Relaxed structures from a DFT study of Al on Ru's site at the coherent twin boundary on (111) in Ru (Fm-3m)

They can include metastable forms and reference structures, such as a clean host or a free molecule. Learned potentials proposed many of the starting structures, and made any amorphous part.

A guest at one site (AlRu191), relaxed in r2SCAN:
192
Lattice="8.0305 -4.6364 0 0 9.2729 0 0 0 34.8831" pbc="T T T"
Ru 4.015 -2.318 0.041
Ru 6.672 -2.284 0.041
Al 0 0 0.041
Ru 2.716 0 0.041
Ru 5.354 0 0.041
Ru 4.015 2.318 0.041
Ru 6.672 2.284 0.041
Ru 1.358 2.352 0.041
Ru 0 4.636 0.041
Ru 2.677 4.636 0.041
Ru 5.314 4.636 0.041
Ru 1.358 6.921 0.041
Ru 5.366 -3.098 2.221
Ru 4.008 -0.776 2.236
Ru 6.699 -0.778 2.236
Ru 2.664 1.538 2.221
Ru 5.354 1.554 2.236
Ru 1.331 3.859 2.236
Ru 4.023 3.86 2.236
Ru 0 6.196 2.221
Ru 2.676 6.19 2.236
Ru 1.36 -0.785 2.264
Ru 0 1.57 2.264
Ru 6.671 3.851 2.264
Ru 6.698 -3.867 4.402
Ru 2.673 -1.543 4.382
Ru 5.35 -1.541 4.406
Ru 1.332 0.769 4.402
Ru 4.021 0.774 4.406
Ru 6.69 0.767 4.406
Ru 0 3.086 4.382
Ru 2.681 3.096 4.406
Ru 5.358 3.093 4.382
Ru 1.34 5.403 4.406
Ru 4.009 5.41 4.406
Ru 0 7.734 4.402
Ru 4.021 -2.321 6.63
Ru 6.689 -2.318 6.629
Ru 0 0 6.629
Ru 2.678 0.002 6.629
Ru 5.354 0 6.615
Ru 1.341 2.318 6.629
Ru 4.01 2.315 6.63
Ru 6.693 2.316 6.629
Ru 0 4.643 6.63
Ru 2.677 4.636 6.615
Ru 5.352 4.639 6.629
Ru 1.337 6.952 6.629
Ru 5.354 -3.091 8.763
Ru 1.338 -0.773 8.765
Ru 4.016 -0.773 8.764
Ru 6.692 -0.772 8.764
Ru 0 1.545 8.765
Ru 2.677 1.546 8.763
Ru 5.353 1.545 8.764
Ru 1.339 3.864 8.764
Ru 4.015 3.864 8.764
Ru 6.692 3.864 8.765
Ru 0 6.182 8.763
Ru 2.677 6.181 8.764
Ru 4.014 -2.317 10.901
Ru 6.693 -2.317 10.9
Ru 0 0 10.902
Ru 2.677 -0.001 10.9
Ru 5.354 0 10.898
Ru 1.338 2.319 10.9
Ru 4.017 2.319 10.901
Ru 6.691 2.318 10.9
Ru 0 4.634 10.901
Ru 2.677 4.636 10.898
Ru 5.353 4.636 10.9
Ru 1.339 6.955 10.9
Ru 6.692 -3.864 13.126
Ru 2.676 -1.545 13.126
Ru 5.353 -1.546 13.127
Ru 1.339 0.773 13.126
Ru 4.015 0.774 13.127
Ru 6.693 0.772 13.127
Ru 0 3.09 13.126
Ru 2.678 3.091 13.127
Ru 5.354 3.091 13.126
Ru 1.338 5.409 13.127
Ru 4.015 5.41 13.127
Ru 0 7.727 13.126
Ru 5.353 -3.091 15.291
Ru 1.338 -0.773 15.292
Ru 4.015 -0.773 15.292
Ru 6.692 -0.773 15.292
Ru 0 1.545 15.292
Ru 2.677 1.546 15.291
Ru 5.354 1.545 15.292
Ru 1.338 3.864 15.292
Ru 4.015 3.864 15.292
Ru 6.692 3.864 15.292
Ru 0 6.182 15.291
Ru 2.677 6.182 15.292
Ru 4.015 -2.318 17.482
Ru 6.692 -2.318 17.482
Ru 0 0 17.482
Ru 2.677 0 17.482
Ru 5.354 0 17.482
Ru 1.338 2.318 17.482
Ru 4.015 2.318 17.482
Ru 6.692 2.318 17.482
Ru 0 4.636 17.482
Ru 2.677 4.636 17.482
Ru 5.354 4.636 17.482
Ru 1.338 6.955 17.482
Ru 6.692 -3.864 19.673
Ru 2.677 -1.546 19.674
Ru 5.354 -1.545 19.673
Ru 1.338 0.773 19.673
Ru 4.015 0.773 19.673
Ru 6.692 0.773 19.673
Ru 0 3.091 19.674
Ru 2.677 3.091 19.673
Ru 5.353 3.091 19.674
Ru 1.338 5.409 19.673
Ru 4.015 5.409 19.673
Ru 0 7.728 19.673
Ru 5.354 -3.091 21.839
Ru 1.339 -0.773 21.838
Ru 4.015 -0.774 21.838
Ru 6.693 -0.772 21.838
Ru 0 1.546 21.838
Ru 2.676 1.545 21.839
Ru 5.353 1.546 21.838
Ru 1.338 3.864 21.838
Ru 4.015 3.863 21.838
Ru 6.692 3.864 21.838
Ru 0 6.182 21.839
Ru 2.678 6.182 21.838
Ru 4.017 -2.319 24.064
Ru 6.691 -2.318 24.064
Ru 0 0 24.062
Ru 2.677 0.001 24.064
Ru 5.354 0 24.067
Ru 1.339 2.318 24.064
Ru 4.014 2.317 24.064
Ru 6.693 2.317 24.064
Ru 0 4.638 24.064
Ru 2.677 4.636 24.067
Ru 5.353 4.637 24.064
Ru 1.338 6.954 24.064
Ru 6.692 -3.864 26.199
Ru 2.677 -1.546 26.202
Ru 5.353 -1.545 26.201
Ru 1.338 0.773 26.199
Ru 4.016 0.773 26.201
Ru 6.692 0.772 26.201
Ru 0 3.091 26.202
Ru 2.677 3.091 26.201
Ru 5.354 3.091 26.202
Ru 1.339 5.409 26.201
Ru 4.015 5.409 26.201
Ru 0 7.728 26.199
Ru 4.01 -2.315 28.335
Ru 6.693 -2.316 28.336
Ru 0 0 28.336
Ru 2.678 -0.002 28.336
Ru 5.354 0 28.35
Ru 1.337 2.321 28.336
Ru 4.021 2.321 28.335
Ru 6.689 2.318 28.336
Ru 0 4.63 28.335
Ru 2.677 4.636 28.35
Ru 5.352 4.634 28.336
Ru 1.341 6.954 28.336
Ru 5.358 -3.093 30.583
Ru 1.332 -0.769 30.563
Ru 4.021 -0.774 30.559
Ru 6.69 -0.767 30.559
Ru 0 1.538 30.563
Ru 2.673 1.543 30.583
Ru 5.35 1.541 30.559
Ru 1.34 3.87 30.559
Ru 4.009 3.862 30.559
Ru 6.698 3.867 30.563
Ru 0 6.187 30.583
Ru 2.681 6.177 30.559
Ru 6.671 -3.851 32.701
Ru 5.354 -1.554 32.729
Ru 2.664 -1.538 32.743
Ru 1.36 0.785 32.701
Ru 4.008 0.776 32.729
Ru 6.699 0.778 32.729
Ru 0 3.076 32.743
Ru 2.676 3.082 32.729
Ru 5.366 3.098 32.743
Ru 1.331 5.414 32.729
Ru 4.023 5.413 32.729
Ru 0 7.703 32.701
